Relaxed structures from a DFT study of interstitial H in amorphous In-Sn oxide (In:Sn = 9:1)

They can include metastable forms and reference structures, such as a clean host or a free molecule. Learned potentials proposed many of the starting structures, and made any amorphous part.

A periodic cell (HIn54O93Sn6, charge -1), relaxed in HSE06:
154
Lattice="12.6583 0 0 0 12.6583 0 0 0 12.6583" pbc="T T T"
O 9.77 3.534 0.056
O 6.331 8.945 0.133
O 10.008 9.35 0.152
O 3.551 10.145 0.222
In 7.926 10.373 0.19
O 3.17 3.244 0.441
O 11.235 6.469 0.36
Sn 5.165 3.122 0.637
H 0.619 11.988 0.709
O 8.842 12.145 0.651
O 3.883 6.316 0.944
In 4.453 12.041 0.973
In 11.22 0.369 1.063
O 5.468 1.212 1.053
O 7.346 3.122 1.108
In 9.362 7.528 1.07
In 7.582 0.993 1.251
In 1.913 1.699 1.263
In 2.221 4.997 1.253
In 2.648 8.256 1.428
In 11.802 9.596 1.458
O 1.244 9.831 1.82
O 1.048 6.673 1.896
O 6.625 6.807 1.996
In 9.383 3.681 2.068
O 11.65 4.082 2.111
O 8.243 9.099 2.102
O 5.936 11.143 2.118
O 9.834 1.541 2.28
In 6.041 9.021 2.259
O 9.578 5.859 2.367
Sn 11.812 6.12 2.37
O 11.47 11.402 2.362
O 2.942 0.152 2.507
O 0.239 1.119 2.468
O 5.051 4.013 2.516
O 11.043 8.06 2.6
O 1.712 3.417 2.658
In 0.911 11.762 2.785
In 4.732 6.18 2.863
O 4.173 8.316 2.888
O 7.005 1.084 3.304
In 7.946 6.172 3.641
In 12.441 2.698 3.782
In 6.312 2.931 3.817
O 8.177 4.044 3.786
O 2.882 5.802 3.797
In 6.388 11.875 4.027
In 9.643 0.512 4.117
In 8.712 9.592 4.081
O 12.28 6.241 4.341
O 6.55 9.511 4.326
O 8.391 11.597 4.286
In 2.9 3.821 4.391
O 6.05 6.128 4.47
In 3.273 0.361 4.58
O 4.287 2.245 4.589
O 0.584 8.772 4.712
O 1.597 11.834 4.683
O 8.966 7.562 4.837
O 11.554 0.89 4.872
O 11.041 3.87 4.92
In 1.693 7.067 4.888
In 11.272 8.014 4.859
O 10.484 9.91 5.034
O 4.719 11.637 5.194
O 1.192 3.15 5.386
O 8.643 1.666 5.478
In 9.156 3.639 5.717
In 5.141 8.995 5.668
O 6.404 3.526 5.893
O 3.092 8.617 5.943
In 1.343 10.224 5.879
O 3.999 4.847 6.138
Sn 5.943 5.472 6.318
In 12.455 4.407 6.467
O 8.128 5.416 6.549
O 3.193 0.943 6.694
In 4.903 2.339 6.709
O 1.169 6.206 6.729
Sn 11.668 0.593 6.836
O 6.225 7.479 6.806
O 12.346 11.233 6.773
In 8.711 7.475 6.979
O 10.869 8.004 7.038
O 6.137 0.693 7.07
In 10.507 10.255 7.125
O 9.909 12.388 7.218
O 11.683 2.526 7.311
In 8.194 0.992 7.4
O 8.544 9.572 7.437
In 4.491 11.984 7.42
O 4.964 9.923 7.528
O 2.5 10.991 7.554
O 8.927 2.993 7.782
In 2.892 5.297 7.815
In 1.889 2.049 7.923
O 11.257 5.301 7.972
O 1.281 4 8.135
O 1.038 8.932 8.06
Sn 3.115 9.092 8.052
In 12.418 7.13 8.229
O 0.432 0.539 8.299
O 3.878 3.022 8.339
O 5.813 5.273 8.379
O 3.715 7.193 8.411
In 7.826 4.585 8.586
In 0.674 11.037 8.74
O 8.095 6.861 8.94
In 10.701 3.376 8.976
In 5.937 7.419 8.951
In 7.719 10.49 9.038
O 11.337 10.476 9.198
O 7.769 12.564 9.247
O 4.519 12.523 9.466
O 6.889 3.129 9.793
O 6.366 9.266 9.795
O 10.57 1.374 9.857
O 0.911 6.516 9.908
In 4.935 3.836 10.017
O 1.687 2.102 10.126
O 3.225 5.056 10.054
O 3.275 9.314 10.053
O 9.223 4.591 10.179
In 1.274 4.285 10.29
O 11.019 7.875 10.399
O 12.026 3.582 10.513
In 9.425 6.619 10.531
In 3.032 7.15 10.548
O 1.298 11.92 10.531
In 6.189 0.64 10.556
In 12.495 1.004 10.585
In 3.133 0.777 10.673
O 8.9 10.59 10.788
In 9.323 0.118 10.91
O 5.101 7.22 10.907
Sn 10.862 9.946 11.042
O 4.777 2.091 11.221
In 4.984 9.745 11.286
In 7.979 3.491 11.647
O 7.839 1.358 11.681
O 11.155 12.023 11.714
In 0.081 7.158 11.774
O 5.971 11.58 11.855
O 5.91 4.539 12.004
O 12.563 9.481 12.051
O 8.226 6.705 12.181
O 1.994 7.803 12.173
O 0.869 4.929 12.297
In 1.627 10.823 12.323
O 2.796 0.211 12.588
O 12.531 1.738 12.61
In 11.785 3.759 12.578
In 6.121 6.638 12.59

A periodic cell (HIn54O93Sn6, charge -1), relaxed in r2SCAN:
154
Lattice="12.6583 0 0 0 12.6583 0 0 0 12.6583" pbc="T T T"
O 9.668 3.408 0.07
O 6.534 9.085 0.1
O 2.5 0.238 0.248
O 10.088 9.281 0.152
O 11.185 6.324 0.307
O 3.727 9.934 0.265
O 3.15 3.42 0.42
In 8.21 10.352 0.421
Sn 5.11 3.098 0.666
O 8.973 12.261 0.669
O 3.944 6.445 0.935
In 4.365 11.953 0.999
In 11.195 0.416 1.096
In 1.677 2 1.069
O 7.236 3.043 1.118
In 9.378 7.464 1.087
In 7.365 0.869 1.213
O 5.258 1.2 1.279
In 2.235 5.157 1.276
In 11.931 9.489 1.395
In 2.761 8.302 1.493
O 1.336 9.896 1.49
O 0.974 6.828 1.768
O 6.293 11.248 1.896
O 6.659 6.847 1.98
In 9.342 3.634 2.097
O 11.572 4.054 2.078
O 11.737 11.364 2.14
In 6.099 9.055 2.21
O 8.349 9.07 2.187
O 0.309 1.047 2.363
O 9.995 1.608 2.412
O 9.584 5.828 2.401
Sn 11.829 6.061 2.391
O 1.494 3.593 2.513
O 4.996 4.011 2.567
O 11.083 8.009 2.561
In 1.165 11.736 2.64
O 3.294 11.816 2.738
In 4.775 6.174 2.892
O 4.263 8.342 2.996
O 7.149 1.064 3.306
H 2.509 1.667 3.426
O 2.838 5.736 3.632
In 12.385 2.638 3.74
In 7.981 6.195 3.685
O 8.151 4.054 3.804
In 6.362 2.915 3.88
In 6.368 11.866 3.973
In 9.523 0.585 4.169
In 2.912 3.647 4.176
In 8.717 9.604 4.196
O 12.344 6.21 4.347
O 6.542 9.563 4.274
In 3.263 0.384 4.503
O 6.092 6.174 4.482
O 8.366 11.601 4.461
O 0.683 8.738 4.599
O 4.507 2.269 4.675
O 1.45 11.972 4.677
O 11.501 0.912 4.848
In 11.35 8.019 4.824
O 11.012 3.887 4.889
In 1.771 6.981 4.933
O 9.031 7.579 4.866
O 10.588 9.942 4.961
O 4.746 11.633 5.227
O 1.159 3.235 5.259
O 8.52 1.752 5.504
In 5.106 9.041 5.618
In 1.371 10.27 5.744
In 9.172 3.693 5.767
O 3.069 8.582 5.936
O 6.444 3.608 6.05
O 3.944 5.067 6.058
Sn 5.89 5.539 6.346
In 12.477 4.369 6.449
O 8.154 5.458 6.577
O 3.198 0.979 6.656
Sn 11.744 0.596 6.803
In 4.964 2.313 6.76
O 1.165 6.178 6.784
O 6.206 7.533 6.798
O 12.39 11.245 6.75
In 8.818 7.444 7.024
O 10.933 8.039 7.007
In 10.544 10.276 7.06
O 6.172 0.661 7.175
O 9.954 12.41 7.201
O 11.647 2.512 7.303
In 8.231 0.985 7.416
O 8.576 9.579 7.368
In 4.452 11.98 7.379
O 4.913 9.906 7.544
O 2.472 10.974 7.493
O 8.941 2.982 7.824
In 2.879 5.227 7.821
O 11.194 5.303 7.9
Sn 3.068 9.07 8.037
O 1.012 8.909 8.129
In 2.073 1.924 8.152
O 1.273 3.873 8.188
O 3.895 3.181 8.293
In 12.39 7.101 8.273
O 0.427 0.517 8.407
O 5.804 5.329 8.463
O 3.714 7.203 8.461
In 7.748 4.524 8.56
In 0.679 11.011 8.709
In 5.971 7.487 8.937
In 10.702 3.376 8.989
O 8.105 6.909 8.963
In 7.847 10.509 9.016
O 4.273 0.346 9.223
O 11.303 10.505 9.158
O 7.819 12.577 9.28
O 6.78 2.951 9.725
O 6.393 9.371 9.738
O 0.959 6.515 9.912
O 10.599 1.458 10.011
In 4.89 3.842 10.078
O 3.204 5.049 10.114
O 3.201 9.394 10.106
O 9.067 4.522 10.198
In 6.096 0.822 10.281
O 1.706 2.015 10.322
In 1.262 4.224 10.331
O 11.001 7.819 10.305
O 11.877 4.059 10.5
In 9.434 6.531 10.536
In 3.057 7.117 10.545
In 12.523 0.827 10.636
O 1.392 11.741 10.593
O 5.124 7.366 10.938
O 8.909 10.612 10.858
In 9.317 0.153 10.99
In 3.178 0.562 10.976
Sn 10.855 9.894 10.982
In 5.093 9.748 11.287
O 4.723 2.133 11.358
O 5.152 11.891 11.578
O 7.661 1.253 11.701
In 7.887 3.414 11.661
O 11.232 11.985 11.704
In 0.092 7.045 11.776
In 1.876 10.101 11.849
O 12.544 9.328 11.916
O 5.923 4.552 11.98
O 2.023 7.888 12.149
O 8.233 6.681 12.192
O 0.887 4.951 12.317
In 11.647 3.9 12.541
O 12.432 1.846 12.552
In 6.14 6.635 12.582

A periodic cell (HIn54O93Sn6, charge -1), relaxed in HSE06:
154
Lattice="12.6583 0 0 0 12.6583 0 0 0 12.6583" pbc="T T T"
O 9.681 3.474 0.076
O 6.531 9.116 0.107
O 2.518 0.26 0.198
O 10.09 9.306 0.169
O 3.702 9.941 0.244
O 11.223 6.358 0.333
O 3.16 3.392 0.4
In 8.209 10.349 0.438
Sn 5.122 3.103 0.637
O 8.938 12.252 0.685
O 3.916 6.423 0.94
In 4.362 11.968 0.98
In 11.206 0.42 1.096
In 1.687 1.978 1.059
O 7.253 3.04 1.074
In 9.407 7.478 1.086
In 7.371 0.89 1.204
O 5.28 1.207 1.226
In 2.239 5.126 1.239
In 11.937 9.503 1.391
In 2.746 8.281 1.469
O 1.336 9.881 1.512
O 1.021 6.787 1.815
O 6.233 11.232 1.926
O 6.628 6.852 1.976
In 9.367 3.651 2.099
O 11.592 4.076 2.081
O 11.753 11.374 2.124
In 6.084 9.061 2.214
O 8.336 9.056 2.192
O 0.317 1.052 2.365
O 10.013 1.615 2.408
O 9.581 5.848 2.397
Sn 11.849 6.079 2.384
O 1.537 3.57 2.489
O 5.037 4.03 2.51
O 11.108 8.023 2.557
In 1.158 11.729 2.658
O 3.254 11.95 2.69
In 4.758 6.174 2.891
O 4.251 8.333 2.949
O 7.122 1.096 3.291
H 2.349 1.683 3.626
In 12.378 2.628 3.744
O 2.862 5.722 3.701
In 7.965 6.2 3.656
In 6.338 2.939 3.848
O 8.146 4.059 3.781
In 6.366 11.893 3.955
In 9.541 0.588 4.162
In 2.872 3.647 4.192
In 8.691 9.6 4.194
O 12.31 6.217 4.341
O 6.519 9.565 4.29
O 8.372 11.606 4.356
In 3.235 0.394 4.523
O 6.09 6.164 4.48
O 4.483 2.324 4.659
O 0.662 8.71 4.666
O 1.48 11.887 4.676
In 11.326 8.015 4.825
O 11.507 0.896 4.867
O 10.985 3.851 4.904
In 1.753 6.97 4.934
O 8.995 7.574 4.867
O 10.543 9.914 4.992
O 1.111 3.282 5.24
O 4.761 11.731 5.213
O 8.547 1.723 5.512
In 5.128 9 5.649
In 9.134 3.679 5.751
In 1.362 10.236 5.788
O 3.092 8.576 5.944
O 6.461 3.605 6.019
O 3.986 5.045 6.113
Sn 5.917 5.529 6.347
In 12.45 4.351 6.455
O 8.16 5.449 6.599
O 3.197 1 6.672
In 4.959 2.341 6.737
Sn 11.725 0.585 6.82
O 1.179 6.162 6.777
O 6.21 7.516 6.815
O 12.376 11.238 6.763
In 8.81 7.445 7.021
O 10.927 8.017 7.012
In 10.544 10.263 7.082
O 6.167 0.708 7.194
O 9.948 12.401 7.218
O 11.663 2.495 7.322
In 8.226 0.981 7.42
O 8.589 9.571 7.408
In 4.459 12.007 7.366
O 4.912 9.937 7.516
O 2.478 10.975 7.505
O 8.946 2.975 7.822
In 2.891 5.229 7.827
O 11.232 5.289 7.915
Sn 3.089 9.083 8.039
O 1.034 8.911 8.1
In 2.064 1.931 8.151
O 1.297 3.875 8.181
In 12.427 7.088 8.225
O 3.91 3.161 8.303
O 0.428 0.51 8.396
O 5.832 5.319 8.464
O 3.724 7.217 8.473
In 7.763 4.511 8.568
In 0.683 11.012 8.708
In 10.706 3.364 8.986
O 8.103 6.928 8.959
In 5.971 7.463 8.956
In 7.834 10.487 9.04
O 4.304 0.298 9.242
O 11.324 10.479 9.173
O 7.808 12.551 9.274
O 6.8 2.966 9.745
O 6.359 9.362 9.725
O 0.944 6.519 9.895
O 10.603 1.44 10.004
In 4.901 3.841 10.065
O 3.206 5.053 10.099
O 3.204 9.384 10.103
O 9.078 4.545 10.194
In 6.108 0.813 10.293
O 1.701 2.007 10.303
In 1.262 4.229 10.312
O 10.973 7.828 10.366
O 11.9 3.978 10.503
In 9.399 6.557 10.535
In 3.062 7.119 10.543
In 12.521 0.83 10.634
O 1.377 11.732 10.588
In 3.186 0.584 10.948
O 8.919 10.605 10.854
In 9.32 0.138 10.97
O 5.126 7.354 10.956
Sn 10.856 9.897 10.996
O 4.737 2.137 11.329
In 5.095 9.758 11.296
O 5.185 11.882 11.591
O 7.696 1.252 11.68
In 7.908 3.406 11.653
In 0.074 7.057 11.74
O 11.214 11.996 11.713
In 1.875 10.098 11.834
O 12.543 9.344 11.927
O 5.926 4.556 11.971
O 2.001 7.878 12.129
O 8.235 6.722 12.205
O 0.881 4.956 12.294
In 11.668 3.888 12.543
O 12.435 1.834 12.557
In 6.145 6.621 12.589

A periodic cell (HIn54O93Sn6, charge -1), relaxed in r2SCAN:
154
Lattice="12.6583 0 0 0 12.6583 0 0 0 12.6583" pbc="T T T"
O 10.021 9.278 0.039
O 2.601 0.168 0.051
O 9.717 3.491 0.083
O 6.428 8.896 0.107
In 8 10.383 0.088
O 3.749 10.168 0.168
O 11.169 6.372 0.285
O 3.174 3.245 0.479
O 8.968 12.168 0.631
Sn 5.155 3.093 0.683
O 3.909 6.34 0.924
O 5.399 1.14 1.04
In 11.139 0.399 1.113
O 7.262 3.084 1.134
In 9.314 7.534 1.066
In 4.268 12.035 1.13
In 7.53 0.923 1.207
In 1.828 1.717 1.297
In 2.251 5.004 1.342
In 11.866 9.537 1.273
In 2.694 8.246 1.47
O 1.338 9.932 1.474
O 0.959 6.784 1.645
O 6.669 6.807 1.997
In 9.31 3.698 2.076
O 11.624 4.068 2.115
O 8.276 9.176 2.087
O 5.894 11.176 2.118
O 11.658 11.352 2.145
In 6.074 9.055 2.208
O 9.726 1.568 2.286
Sn 11.778 6.125 2.341
O 9.577 5.873 2.389
O 0.233 1.023 2.547
O 11.069 8.079 2.518
O 5.01 3.996 2.606
O 2.894 0.141 2.682
O 1.677 3.391 2.673
In 4.768 6.192 2.863
O 4.208 8.345 2.901
In 1.013 11.592 2.853
O 7.001 1.03 3.288
O 2.791 5.834 3.587
In 7.949 6.206 3.692
In 12.408 2.797 3.785
O 8.113 4.074 3.796
In 6.315 2.876 3.901
In 9.373 0.622 4.142
In 8.698 9.628 4.101
In 6.271 11.845 4.076
O 12.345 6.255 4.279
O 6.524 9.531 4.306
In 2.939 3.89 4.381
O 6.029 6.284 4.511
O 8.281 11.608 4.483
H 0.496 0.624 4.673
O 4.263 2.265 4.703
In 3.12 0.486 4.763
O 11.297 1.065 4.796
O 9.002 7.598 4.841
In 11.326 8.042 4.83
O 0.643 8.745 4.786
O 11.003 3.98 4.949
O 10.54 9.964 4.906
In 1.763 7.039 4.987
O 4.567 11.692 5.223
O 1.164 3.431 5.342
O 1.089 0.645 5.445
In 1.358 10.561 5.422
O 8.357 1.797 5.477
In 9.148 3.692 5.732
In 5.181 8.864 5.658
O 3.176 8.42 5.921
O 6.317 3.573 5.953
O 3.914 5.098 6.043
Sn 5.901 5.517 6.338
In 12.431 4.52 6.497
O 8.112 5.421 6.528
O 12.365 11.236 6.608
Sn 11.781 0.614 6.713
In 4.929 2.292 6.829
O 1.13 6.256 6.83
O 3.239 0.938 6.927
O 6.313 7.486 6.851
In 8.777 7.459 7.011
O 10.894 8.043 6.995
In 10.503 10.306 7.007
O 9.961 12.465 7.118
O 6.136 0.628 7.162
O 11.865 2.525 7.339
O 8.542 9.599 7.336
O 2.436 10.902 7.293
In 8.221 1.004 7.412
O 4.92 9.852 7.518
In 4.471 11.905 7.474
O 9.013 2.984 7.784
In 2.879 5.265 7.846
In 1.759 2.041 7.96
O 11.163 5.339 7.993
Sn 3.04 9.028 7.953
O 1.238 4.019 8.22
O 3.82 3.189 8.295
O 1.039 8.871 8.319
O 0.369 0.445 8.379
O 5.811 5.269 8.406
O 3.73 7.177 8.44
In 12.343 7.166 8.373
In 7.819 4.541 8.569
In 0.675 10.98 8.585
In 10.762 3.354 8.995
O 8.142 6.812 8.958
In 5.995 7.409 8.966
In 7.777 10.533 8.97
O 11.314 10.499 9.068
O 7.862 12.603 9.243
O 4.508 12.385 9.568
O 6.84 3.001 9.715
O 6.46 9.267 9.737
O 10.631 1.443 9.996
In 4.923 3.805 10.036
O 0.968 6.494 10.006
O 3.277 9.394 10.055
O 1.633 2.031 10.19
O 9.162 4.498 10.192
O 3.245 5.039 10.152
O 11.015 7.818 10.21
In 1.305 4.24 10.369
In 6.218 0.65 10.501
O 11.944 3.941 10.545
In 3.075 7.134 10.518
O 1.387 11.745 10.481
In 12.521 0.766 10.627
In 9.497 6.504 10.555
O 8.965 10.59 10.712
In 3.095 0.675 10.774
In 9.364 0.114 10.945
O 5.131 7.272 10.905
Sn 10.877 9.855 10.891
O 4.732 2.03 11.216
In 5.14 9.781 11.241
In 7.939 3.471 11.644
O 7.836 1.354 11.702
O 11.248 11.925 11.673
In 1.904 10.166 11.777
O 6.305 11.524 11.754
In 0.192 7.014 11.901
O 12.563 9.316 11.877
O 5.909 4.505 11.985
O 2.104 7.976 12.132
O 8.241 6.609 12.181
O 0.919 4.867 12.388
O 12.486 1.705 12.631
In 11.734 3.753 12.579
In 6.139 6.624 12.578

A periodic cell (HIn54O93Sn6, charge -1), relaxed in HSE06:
154
Lattice="12.6583 0 0 0 12.6583 0 0 0 12.6583" pbc="T T T"
O 10.045 9.303 0.047
O 2.587 0.219 0.075
O 9.714 3.542 0.085
O 6.415 8.913 0.096
O 3.75 10.267 0.083
In 8.017 10.38 0.081
O 11.194 6.404 0.3
O 3.192 3.22 0.482
O 8.956 12.172 0.645
Sn 5.168 3.09 0.681
O 3.861 6.313 0.945
O 5.41 1.127 0.989
In 11.132 0.403 1.121
O 7.274 3.066 1.111
In 9.351 7.555 1.057
In 7.528 0.927 1.205
In 4.231 12.059 1.152
In 1.828 1.731 1.328
In 2.249 4.974 1.309
In 11.892 9.545 1.267
In 2.645 8.19 1.488
O 1.355 9.905 1.502
O 0.965 6.748 1.647
O 6.636 6.809 1.984
In 9.312 3.705 2.072
O 11.616 4.087 2.115
O 8.261 9.163 2.075
O 5.841 11.172 2.118
O 11.702 11.367 2.109
In 6.057 9.062 2.19
O 9.739 1.576 2.299
Sn 11.776 6.138 2.336
O 9.568 5.893 2.373
O 11.087 8.098 2.508
O 0.239 1.051 2.563
O 5.034 3.995 2.578
O 2.888 0.149 2.703
O 1.688 3.418 2.661
O 4.2 8.341 2.846
In 4.75 6.192 2.857
In 1.023 11.598 2.863
O 6.954 1.057 3.276
O 2.801 5.859 3.646
In 7.937 6.207 3.661
In 12.383 2.811 3.782
O 8.12 4.078 3.782
In 6.301 2.901 3.888
In 6.269 11.858 4.043
In 8.681 9.622 4.081
In 9.4 0.626 4.153
O 12.32 6.285 4.262
O 6.504 9.538 4.299
In 2.904 3.912 4.399
O 8.286 11.615 4.367
O 6.029 6.237 4.492
H 0.513 0.656 4.705
O 4.224 2.299 4.713
In 3.123 0.504 4.778
O 11.316 1.05 4.81
O 8.964 7.599 4.829
In 11.315 8.044 4.838
O 0.628 8.735 4.888
O 10.502 9.942 4.928
O 10.988 3.972 4.97
In 1.752 7.042 5.028
O 4.602 11.759 5.23
O 1.117 3.458 5.299
In 1.315 10.584 5.425
O 1.109 0.664 5.47
O 8.384 1.781 5.485
In 9.131 3.687 5.734
In 5.192 8.875 5.674
O 6.321 3.569 5.928
O 3.205 8.391 5.933
O 3.93 5.061 6.072
Sn 5.908 5.508 6.327
In 12.423 4.476 6.529
O 8.11 5.418 6.535
O 12.347 11.251 6.623
Sn 11.775 0.622 6.731
In 4.936 2.305 6.819
O 1.133 6.221 6.847
O 6.302 7.478 6.838
O 3.263 0.934 6.946
In 8.758 7.471 6.992
O 10.875 8.024 6.997
In 10.498 10.303 7.02
O 9.96 12.465 7.118
O 6.138 0.663 7.217
O 11.799 2.52 7.346
O 2.42 10.889 7.28
In 8.227 1.004 7.421
O 8.549 9.602 7.368
O 4.896 9.872 7.502
In 4.481 11.919 7.487
O 8.986 2.99 7.792
In 2.889 5.247 7.853
Sn 3.033 9.022 7.941
In 1.821 1.998 8.024
O 11.204 5.325 8.026
O 1.27 3.964 8.207
O 3.853 3.172 8.312
O 1.042 8.865 8.327
O 0.377 0.456 8.379
O 5.82 5.27 8.383
O 3.72 7.173 8.441
In 12.348 7.161 8.365
In 7.823 4.559 8.575
In 0.678 10.983 8.584
O 8.132 6.824 8.94
In 10.741 3.342 9.007
In 5.981 7.395 8.955
In 7.78 10.514 9.004
O 11.332 10.482 9.07
O 7.866 12.582 9.241
O 4.502 12.374 9.591
O 6.424 9.259 9.703
O 6.857 3.062 9.751
O 10.629 1.419 9.99
In 4.929 3.807 10.048
O 0.961 6.483 10.012
O 3.284 9.367 10.041
O 3.236 5.027 10.139
O 1.648 2.009 10.214
O 9.171 4.528 10.191
O 11.009 7.825 10.221
In 1.292 4.237 10.351
In 6.228 0.63 10.508
O 11.964 3.846 10.547
In 9.476 6.536 10.53
In 3.088 7.123 10.513
O 1.384 11.735 10.483
In 12.517 0.767 10.637
O 8.987 10.57 10.712
In 3.111 0.672 10.811
In 9.366 0.098 10.933
O 5.143 7.224 10.897
Sn 10.898 9.858 10.895
O 4.755 2.022 11.192
In 5.152 9.809 11.226
In 7.95 3.461 11.636
O 7.856 1.347 11.684
In 1.92 10.132 11.734
O 6.385 11.496 11.695
O 11.238 11.918 11.659
In 0.201 7.008 11.897
O 12.579 9.311 11.879
O 5.91 4.507 12.008
O 2.116 7.964 12.127
O 8.258 6.674 12.171
O 0.905 4.848 12.372
O 12.446 1.69 12.641
In 11.732 3.736 12.578
In 6.169 6.635 12.567
